Relaxed structures: MgCu2In2S5

In MgCu2In2S5, every Mg atom was replaced by Ca or Zn. Each began in the structure of MgCu2In2S5, and the atoms and the lattice relaxed within its symmetry.

MgCu2In2S5 (P1), relaxed in PBEsol (Quantum ESPRESSO):
20
Lattice="-1.4795 -3.9251 5.273 1.4791 -3.9252 -5.2732 10.1878 1.9631 0.0226" pbc="T T T"
S 5.038 -1.971 -2.747
Mg 2.621 -1.962 -2.199
S 8.73 -2.002 -1.738
Cu 6.587 -1.957 -1.013
S 2.187 -3.903 -0.739
Cu 10.16 -5.877 0.017
Cu 10.168 -1.969 0.021
S 6.223 -3.919 0.094
S 6.226 -0.007 0.099
In 3.965 -3.952 1.014
In 3.981 0.028 0.987
S -0.261 -5.888 1.148
S -0.283 -1.961 1.101
Mg 7.654 0.002 2.098
In 7.675 -3.927 2.176
S 3.597 -1.955 2.519
In 1.11 -1.963 3.07
S 7.243 -1.923 3.531
Cu 5.112 -1.969 4.289
S 0.699 -3.947 4.529

CaCu2In2S5 (P1), relaxed in PBEsol (Quantum ESPRESSO):
20
Lattice="-1.4455 -4.0333 5.2125 1.4574 -4.0228 -5.2011 10.5674 1.9984 0.1806" pbc="T T T"
S 5.298 -2.063 -2.625
Ca 2.584 -2.046 -2.192
S 9.037 -1.976 -1.493
Cu 6.824 -6.035 -0.853
Cu 6.855 -2.046 -0.88
S 2.288 -4.164 -0.542
S 6.286 -0.019 0.016
Cu 10.513 -6.032 0.211
S 6.427 -4.032 0.187
Cu 10.556 -2.017 0.216
In 4.098 0.029 1.011
In 4.165 -4.099 1.116
S 0.075 -1.99 1.079
S 10.058 -4.023 1.185
Ca 8.065 -0.011 2.036
In 7.862 -4.039 2.293
S 3.855 -2.001 2.537
In 1.376 -2.02 3.122
S 7.54 -2.063 3.702
S 0.759 -3.919 4.592

ZnCu2In2S5 (P1), relaxed in PBEsol (Quantum ESPRESSO):
20
Lattice="-1.4705 -3.8718 5.2402 1.4714 -3.8723 -5.2403 10.0618 1.9348 0.0034" pbc="T T T"
S 4.921 -1.94 -2.716
Zn 2.62 -1.933 -2.197
S 8.629 -2.037 -1.782
Cu 6.499 -1.918 -1.031
S 2.156 -3.775 -0.793
Cu 10.055 -5.803 -0.006
Cu 10.042 -1.944 -0.009
S 6.156 -3.866 0.097
S 6.212 -0.008 0.157
In 3.892 -3.893 0.995
In 3.94 0.022 0.982
S 9.658 -0.002 1.101
S -0.158 -5.808 1.188
Zn 7.537 0 2.089
In 7.623 -3.875 2.153
S 3.52 -1.933 2.521
In 1.027 -1.938 3.036
S 7.17 -1.838 3.461
Cu 5.058 -1.955 4.251
S 0.699 -3.969 4.456
